Relaxed structures from a DFT study of interstitial Cu at the 90° Shockley partial in Si (Fd-3m)

They can include metastable forms and reference structures, such as a clean host or a free molecule. Learned potentials proposed many of the starting structures, and made any amorphous part.

The defect in the dipole's cell (CuSi576, charge -3, net moment 1.2 μB), relaxed in r2SCAN:
577
Lattice="18.8433 -18.9121 -0.0004 21.0148 18.9121 -0.0003 0 0 15.3992" pbc="T T T"
Si 16.449 -12.997 0.038
Si 23.083 -12.987 0.042
Si 18.663 -12.206 0.033
Si 25.255 -12.149 0.038
Si 11.92 -9.864 0.026
Si 7.476 -6.658 0.046
Si 9.704 -5.789 0.043
Si 30.702 5.784 0.031
Si 32.939 6.646 0.037
Si 26.255 9.057 0
Si 28.492 9.855 0.028
Si 15.162 12.18 0.032
Si 21.755 12.215 0.033
Si 17.34 13.004 0.038
Si 23.971 13.002 0.042
Si 21.01 -16.149 0.09
Si 16.55 -15.356 0.073
Si 9.698 -3.372 0.064
Si 31.742 -2.83 0.087
Si 5.071 -2.745 0.099
Si 35.354 2.746 0.084
Si 8.651 2.899 0.126
Si 30.732 3.354 0.075
Si 4.343 3.572 0.094
Si 17.245 15.354 0.084
Si 23.874 15.362 0.08
Si 19.422 16.164 0.085
Si 4.743 -0.389 0.243
Si 37.958 -0.389 0.161
Si 2.487 0.405 0.172
Si 35.702 0.394 0.206
Si 31.285 -0.537 0.442
Si 9.101 0.619 0.518
Si 11.363 0.623 1.444
Si 28.967 -0.598 1.51
Si 15.743 -0.4 1.709
Si 26.397 -3.585 1.831
Si 13.144 -3.48 1.829
Si 19.874 -3.543 1.844
Si 28.605 -2.888 1.815
Si 15.438 -2.744 1.829
Si 22.102 -2.731 1.839
Si 22.345 -0.378 1.801
Si 17.994 0.395 1.775
Si 24.577 0.42 1.773
Si 18.287 2.742 1.828
Si 24.946 2.755 1.848
Si 11.781 2.908 1.79
Si 13.995 3.596 1.812
Si 20.518 3.555 1.843
Si 15.282 -9.846 1.926
Si 21.934 -9.844 1.921
Si 28.516 -9.786 1.872
Si 17.511 -9.058 1.917
Si 24.129 -9.034 1.914
Si 30.727 -6.771 1.868
Si 17.541 -6.697 1.881
Si 24.141 -6.692 1.878
Si 13.076 -5.859 1.88
Si 19.77 -5.9 1.877
Si 26.345 -5.921 1.86
Si 27.248 3.484 1.867
Si 14.056 5.936 1.85
Si 20.633 5.912 1.875
Si 27.327 5.862 1.889
Si 16.262 6.706 1.872
Si 22.863 6.706 1.884
Si 9.687 6.808 1.866
Si 16.28 9.052 1.908
Si 22.9 9.068 1.918
Si 11.9 9.822 1.872
Si 18.478 9.856 1.918
Si 25.131 9.852 1.929
Si 17.693 -16.144 2.007
Si 19.89 -15.35 2.007
Si 13.083 -13.026 1.97
Si 19.782 -12.995 1.964
Si 15.309 -12.215 1.957
Si 21.979 -12.197 1.961
Si 10.807 -9.033 1.952
Si 10.822 -6.628 1.956
Si 6.321 -5.884 1.976
Si 32.901 -5.946 1.951
Si 32.833 -3.605 2.004
Si 6.251 -3.511 2.011
Si 34.979 -2.75 2.011
Si 8.471 -2.645 2.024
Si 31.966 2.655 2.03
Si 5.443 2.772 2.029
Si 34.183 3.516 2.003
Si 7.571 3.666 2.038
Si 7.508 5.999 1.969
Si 29.586 6.617 1.954
Si 29.606 9.023 1.952
Si 18.44 12.21 1.956
Si 25.11 12.222 1.961
Si 20.638 13.006 1.963
Si 20.536 15.362 2.003
Si 22.734 16.155 2.012
Si 1.417 -0.396 2.091
Si 34.606 -0.404 2.146
Si 39.024 0.409 2.082
Si 5.813 0.423 2.189
Si 32.315 0.312 2.331
Si 8.092 -0.306 2.378
Si 12.382 -0.305 3.438
Si 27.967 0.314 3.477
Si 14.67 0.403 3.61
Si 25.391 -2.732 3.748
Si 12.025 -2.648 3.746
Si 19.053 -0.4 3.715
Si 25.688 -0.384 3.65
Si 21.29 0.419 3.73
Si 15.002 2.747 3.73
Si 10.778 3.76 3.74
Si 18.626 -9.844 3.847
Si 25.217 -9.818 3.843
Si 14.156 -9.055 3.847
Si 20.84 -9.046 3.841
Si 27.415 -9.041 3.801
Si 14.186 -6.675 3.81
Si 20.865 -6.688 3.806
Si 27.41 -6.72 3.787
Si 29.63 -6.041 3.785
Si 16.435 -5.906 3.801
Si 23.077 -5.881 3.8
Si 29.627 -3.737 3.752
Si 16.536 -3.545 3.762
Si 23.172 -3.524 3.767
Si 18.788 -2.751 3.765
Si 28.378 2.648 3.77
Si 21.598 2.765 3.769
Si 17.223 3.539 3.756
Si 23.853 3.558 3.775
Si 17.328 5.896 3.792
Si 23.967 5.917 3.808
Si 10.781 6.067 3.78
Si 13.001 6.747 3.779
Si 19.541 6.702 3.804
Si 26.219 6.681 3.817
Si 12.998 9.069 3.798
Si 19.573 9.06 3.837
Si 15.193 9.851 3.832
Si 21.787 9.855 3.847
Si 21.011 -16.15 3.939
Si 16.555 -15.352 3.927
Si 16.449 -12.993 3.888
Si 23.082 -12.988 3.892
Si 18.664 -12.203 3.884
Si 25.254 -12.152 3.888
Si 11.92 -9.858 3.877
Si 7.477 -6.658 3.895
Si 9.704 -5.789 3.893
Si 9.699 -3.372 3.913
Si 5.073 -2.746 3.947
Si 35.358 2.755 3.94
Si 30.714 3.369 3.912
Si 4.343 3.571 3.943
Si 30.708 5.784 3.891
Si 32.938 6.655 3.89
Si 26.255 9.059 3.85
Si 28.493 9.855 3.877
Si 15.156 12.19 3.871
Si 21.755 12.215 3.882
Si 17.336 13.009 3.883
Si 23.971 13.002 3.89
Si 17.235 15.361 3.928
Si 23.876 15.362 3.929
Si 19.415 16.164 3.932
Si 31.756 -2.865 3.956
Si 37.943 -0.39 4.006
Si 2.492 0.405 4.018
Si 8.651 2.899 3.975
Si 4.746 -0.389 4.09
Si 35.68 0.398 4.055
Si 31.29 -0.586 4.333
Si 9.101 0.62 4.367
Si 29.034 -0.598 5.315
Si 11.363 0.624 5.293
Si 15.738 -0.4 5.562
Si 22.382 -0.378 5.64
Si 17.988 0.397 5.632
Si 24.634 0.414 5.597
Si 11.78 2.909 5.64
Si 28.516 -9.789 5.724
Si 30.727 -6.775 5.72
Si 17.544 -6.695 5.731
Si 24.149 -6.683 5.728
Si 13.075 -5.858 5.731
Si 19.773 -5.898 5.727
Si 26.355 -5.911 5.709
Si 26.414 -3.571 5.677
Si 13.143 -3.479 5.68
Si 19.879 -3.54 5.694
Si 28.631 -2.885 5.657
Si 15.436 -2.744 5.681
Si 22.11 -2.727 5.69
Si 18.285 2.744 5.681
Si 24.959 2.756 5.692
Si 27.26 3.486 5.696
Si 13.994 3.597 5.662
Si 20.516 3.557 5.695
Si 14.054 5.938 5.701
Si 20.632 5.913 5.726
Si 27.332 5.864 5.737
Si 16.261 6.708 5.718
Si 22.863 6.709 5.736
Si 9.687 6.805 5.717
Si 11.9 9.82 5.723
Si 13.083 -13.023 5.821
Si 19.785 -12.992 5.814
Si 15.31 -12.214 5.809
Si 21.982 -12.194 5.811
Si 15.283 -9.844 5.776
Si 21.938 -9.839 5.771
Si 17.513 -9.057 5.768
Si 10.807 -9.029 5.803
Si 24.134 -9.028 5.764
Si 10.822 -6.626 5.806
Si 32.908 -5.967 5.807
Si 6.322 -5.883 5.825
Si 7.508 5.997 5.819
Si 29.589 6.626 5.805
Si 29.606 9.029 5.804
Si 16.278 9.054 5.751
Si 22.9 9.07 5.768
Si 18.477 9.858 5.765
Si 25.131 9.853 5.778
Si 18.439 12.212 5.801
Si 25.11 12.223 5.811
Si 20.639 13.006 5.81
Si 20.537 15.362 5.848
Si 17.699 -16.142 5.857
Si 19.896 -15.347 5.856
Si 32.845 -3.635 5.866
Si 6.252 -3.511 5.86
Si 34.982 -2.755 5.864
Si 8.471 -2.646 5.873
Si 1.42 -0.397 5.932
Si 39.028 0.411 5.92
Si 31.951 2.653 5.868
Si 5.444 2.771 5.878
Si 34.174 3.518 5.853
Si 7.572 3.666 5.887
Si 22.735 16.154 5.858
Si 34.62 -0.406 6.01
Si 5.816 0.423 6.037
Si 8.093 -0.306 6.226
Si 32.331 0.312 6.197
Si 12.377 -0.304 7.288
Si 28.037 0.312 7.33
Si 25.736 -0.382 7.489
Si 14.664 0.405 7.461
Si 27.415 -6.714 7.638
Si 29.635 -6.033 7.636
Si 23.084 -5.875 7.65
Si 29.638 -3.726 7.608
Si 16.538 -3.543 7.611
Si 23.185 -3.518 7.616
Si 18.793 -2.748 7.615
Si 25.408 -2.726 7.598
Si 12.023 -2.647 7.596
Si 19.071 -0.4 7.56
Si 21.317 0.416 7.57
Si 15 2.749 7.58
Si 28.387 2.657 7.61
Si 21.605 2.764 7.615
Si 17.22 3.544 7.606
Si 23.861 3.557 7.621
Si 10.778 3.759 7.591
Si 17.325 5.901 7.641
Si 10.781 6.066 7.631
Si 12.999 6.748 7.631
Si 16.454 -12.99 7.738
Si 23.084 -12.986 7.741
Si 18.668 -12.2 7.733
Si 25.256 -12.149 7.738
Si 11.922 -9.855 7.727
Si 18.63 -9.841 7.697
Si 25.22 -9.814 7.693
Si 14.158 -9.053 7.697
Si 20.844 -9.043 7.691
Si 27.417 -9.036 7.652
Si 7.476 -6.655 7.745
Si 14.188 -6.673 7.661
Si 20.87 -6.684 7.656
Si 16.437 -5.905 7.651
Si 9.703 -5.788 7.743
Si 30.712 5.79 7.74
Si 23.969 5.917 7.655
Si 19.54 6.704 7.653
Si 26.222 6.683 7.665
Si 32.942 6.659 7.742
Si 12.997 9.071 7.652
Si 19.571 9.062 7.686
Si 26.255 9.061 7.7
Si 15.198 9.838 7.683
Si 21.787 9.856 7.696
Si 28.492 9.86 7.728
Si 15.166 12.171 7.722
Si 21.755 12.215 7.73
Si 17.341 13.004 7.732
Si 23.971 13.002 7.74
Si 21.015 -16.149 7.787
Si 16.558 -15.349 7.774
Si 9.697 -3.371 7.764
Si 31.774 -2.874 7.81
Si 5.073 -2.746 7.796
Si 37.967 -0.389 7.848
Si 35.362 2.757 7.785
Si 8.65 2.899 7.826
Si 30.724 3.375 7.761
Si 4.347 3.573 7.792
Si 17.246 15.356 7.777
Si 23.876 15.361 7.777
Si 19.424 16.163 7.779
Si 4.749 -0.389 7.936
Si 2.497 0.406 7.861
Si 35.717 0.404 7.898
Si 31.339 -0.592 8.205
Si 9.098 0.619 8.219
Si 11.36 0.623 9.146
Si 29.082 -0.584 9.198
Si 15.74 -0.399 9.408
Si 24.668 0.413 9.442
Si 26.429 -3.559 9.53
Si 13.143 -3.478 9.529
Si 19.885 -3.538 9.543
Si 28.649 -2.868 9.515
Si 15.437 -2.743 9.529
Si 22.118 -2.725 9.538
Si 22.404 -0.377 9.485
Si 17.991 0.397 9.472
Si 18.286 2.745 9.527
Si 24.967 2.758 9.538
Si 11.78 2.908 9.491
Si 27.265 3.489 9.541
Si 13.994 3.597 9.513
Si 20.517 3.556 9.54
Si 15.286 -9.843 9.626
Si 21.942 -9.836 9.621
Si 28.516 -9.786 9.575
Si 17.515 -9.055 9.617
Si 24.137 -9.023 9.614
Si 30.727 -6.763 9.576
Si 17.546 -6.693 9.581
Si 24.156 -6.677 9.579
Si 13.076 -5.857 9.581
Si 19.776 -5.896 9.577
Si 26.362 -5.901 9.56
Si 14.055 5.937 9.551
Si 20.632 5.914 9.574
Si 27.334 5.866 9.584
Si 16.261 6.708 9.572
Si 22.863 6.707 9.583
Si 9.687 6.808 9.568
Si 16.279 9.054 9.608
Si 22.899 9.069 9.618
Si 11.899 9.829 9.576
Si 18.479 9.856 9.615
Si 25.131 9.852 9.629
Si 17.704 -16.14 9.703
Si 19.899 -15.346 9.704
Si 13.089 -13.022 9.67
Si 19.788 -12.99 9.664
Si 15.314 -12.212 9.658
Si 21.984 -12.191 9.66
Si 10.807 -9.028 9.654
Si 10.822 -6.625 9.657
Si 32.917 -5.981 9.653
Si 6.32 -5.884 9.676
Si 32.867 -3.656 9.707
Si 6.25 -3.511 9.711
Si 34.996 -2.758 9.71
Si 8.469 -2.645 9.724
Si 31.964 2.652 9.713
Si 5.443 2.772 9.729
Si 34.182 3.519 9.7
Si 7.571 3.666 9.738
Si 7.509 5.999 9.67
Si 29.59 6.631 9.652
Si 29.606 9.032 9.653
Si 18.442 12.208 9.651
Si 25.108 12.222 9.661
Si 20.641 13.006 9.66
Si 20.54 15.361 9.698
Si 22.738 16.154 9.708
Si 1.433 -0.395 9.777
Si 34.666 -0.405 9.841
Si 39.05 0.415 9.761
Si 5.81 0.423 9.889
Si 32.401 0.321 10.039
Si 8.089 -0.306 10.079
Si 12.379 -0.305 11.138
Si 28.049 0.322 11.203
Si 14.668 0.403 11.309
Si 25.413 -2.718 11.449
Si 12.023 -2.648 11.446
Si 19.067 -0.399 11.4
Si 25.748 -0.376 11.353
Si 21.311 0.415 11.406
Si 15.002 2.747 11.429
Si 10.777 3.76 11.441
Si 18.631 -9.841 11.547
Si 25.222 -9.811 11.543
Si 14.158 -9.054 11.547
Si 20.845 -9.042 11.541
Si 27.418 -9.029 11.502
Si 14.187 -6.674 11.51
Si 20.872 -6.683 11.506
Si 27.418 -6.706 11.49
Si 29.634 -6.01 11.493
Si 16.436 -5.905 11.5
Si 23.085 -5.872 11.499
Si 29.653 -3.698 11.472
Si 16.538 -3.544 11.459
Si 23.189 -3.516 11.466
Si 18.791 -2.749 11.46
Si 28.387 2.662 11.458
Si 21.602 2.763 11.462
Si 17.223 3.541 11.455
Si 23.858 3.554 11.465
Si 17.327 5.898 11.492
Si 23.969 5.914 11.504
Si 10.781 6.067 11.48
Si 13 6.748 11.48
Si 19.541 6.703 11.503
Si 26.221 6.679 11.514
Si 12.999 9.07 11.5
Si 19.572 9.061 11.537
Si 15.197 9.845 11.539
Si 21.787 9.856 11.547
Si 21.012 -16.148 11.639
Si 16.562 -15.351 11.621
Si 16.456 -12.992 11.588
Si 23.084 -12.985 11.592
Si 18.669 -12.2 11.583
Si 25.256 -12.147 11.588
Si 11.923 -9.857 11.577
Si 7.476 -6.656 11.597
Si 9.703 -5.788 11.594
Si 9.697 -3.371 11.614
Si 31.807 -2.881 11.638
Si 5.071 -2.745 11.648
Si 35.37 2.753 11.63
Si 30.722 3.379 11.598
Si 4.344 3.573 11.643
Si 30.714 5.791 11.582
Si 32.942 6.657 11.589
Si 26.254 9.058 11.55
Si 28.492 9.856 11.578
Si 15.163 12.181 11.583
Si 21.755 12.215 11.582
Si 17.344 13 11.581
Si 23.971 13.002 11.591
Si 17.251 15.348 11.624
Si 23.875 15.362 11.629
Si 19.427 16.163 11.629
Si 37.992 -0.387 11.688
Si 2.489 0.406 11.718
Si 35.756 0.406 11.727
Si 8.65 2.899 11.676
Si 4.743 -0.389 11.791
Si 31.391 -0.603 11.985
Si 9.098 0.619 12.068
Si 11.361 0.622 12.995
Si 29.111 -0.499 13.092
Si 15.743 -0.4 13.256
Si 22.374 -0.38 13.329
Si 17.996 0.396 13.321
Si 24.623 0.409 13.28
Si 11.78 2.908 13.34
Si 28.517 -9.786 13.423
Si 30.73 -6.766 13.421
Si 17.542 -6.697 13.429
Si 24.161 -6.669 13.429
Si 13.075 -5.859 13.43
Si 19.771 -5.9 13.424
Si 26.368 -5.882 13.41
Si 13.143 -3.479 13.379
Si 19.877 -3.541 13.389
Si 26.446 -3.532 13.382
Si 28.667 -2.81 13.378
Si 15.437 -2.744 13.378
Si 22.107 -2.729 13.384
Si 18.289 2.744 13.377
Si 24.95 2.75 13.387
Si 27.244 3.478 13.379
Si 13.995 3.595 13.362
Si 20.52 3.555 13.391
Si 14.055 5.936 13.4
Si 20.634 5.913 13.424
Si 27.328 5.857 13.435
Si 16.262 6.707 13.422
Si 22.864 6.706 13.433
Si 9.688 6.808 13.417
Si 11.901 9.827 13.423
Si 13.083 -13.036 13.516
Si 19.786 -12.99 13.514
Si 15.308 -12.22 13.507
Si 21.984 -12.19 13.51
Si 15.282 -9.849 13.475
Si 21.943 -9.833 13.47
Si 17.511 -9.059 13.467
Si 10.807 -9.032 13.503
Si 24.14 -9.017 13.463
Si 10.822 -6.628 13.506
Si 32.912 -5.96 13.516
Si 6.321 -5.883 13.526
Si 31.948 2.626 13.537
Si 34.179 3.501 13.543
Si 7.509 5.999 13.519
Si 29.585 6.62 13.495
Si 29.605 9.025 13.504
Si 16.28 9.052 13.458
Si 22.9 9.068 13.468
Si 18.478 9.857 13.467
Si 25.131 9.851 13.479
Si 18.44 12.211 13.505
Si 25.109 12.222 13.511
Si 20.639 13.007 13.512
Si 17.699 -16.142 13.556
Si 19.895 -15.347 13.556
Si 32.857 -3.626 13.572
Si 6.25 -3.51 13.561
Si 35.005 -2.768 13.558
Si 8.469 -2.645 13.574
Si 1.42 -0.395 13.638
Si 39.03 0.41 13.628
Si 5.442 2.772 13.579
Si 7.571 3.666 13.588
Si 20.537 15.362 13.551
Si 22.735 16.155 13.561
Si 34.719 -0.418 13.66
Si 5.809 0.423 13.74
Si 32.458 0.288 13.842
Si 8.089 -0.306 13.928
Cu 30.094 1.134 14.59
Si 12.382 -0.305 14.987
Si 27.833 0.272 15.075
Si 25.583 -0.412 15.231
Si 14.671 0.403 15.158
Si 27.416 -9.034 15.349
Si 27.412 -6.712 15.336
Si 29.631 -6.03 15.336
Si 16.435 -5.906 15.349
Si 23.07 -5.889 15.349
Si 29.627 -3.723 15.313
Si 16.537 -3.545 15.309
Si 23.16 -3.538 15.315
Si 25.373 -2.753 15.3
Si 18.791 -2.75 15.311
Si 12.024 -2.648 15.295
Si 19.065 -0.401 15.255
Si 21.305 0.416 15.261
Si 28.305 2.64 15.317
Si 15.004 2.747 15.279
Si 21.603 2.763 15.315
Si 17.224 3.541 15.305
Si 23.858 3.554 15.32
Si 10.778 3.76 15.29
Si 17.328 5.898 15.342
Si 10.782 6.067 15.329
Si 13.001 6.747 15.329
Si 12.999 9.069 15.348
Si 18.624 -9.847 15.396
Si 25.219 -9.814 15.392
Si 14.155 -9.057 15.396
Si 20.837 -9.05 15.39
Si 14.186 -6.677 15.359
Si 20.86 -6.694 15.354
Si 23.968 5.914 15.355
Si 19.542 6.703 15.353
Si 26.22 6.677 15.364
Si 19.572 9.061 15.388
Si 15.197 9.844 15.388
Si 21.787 9.856 15.397
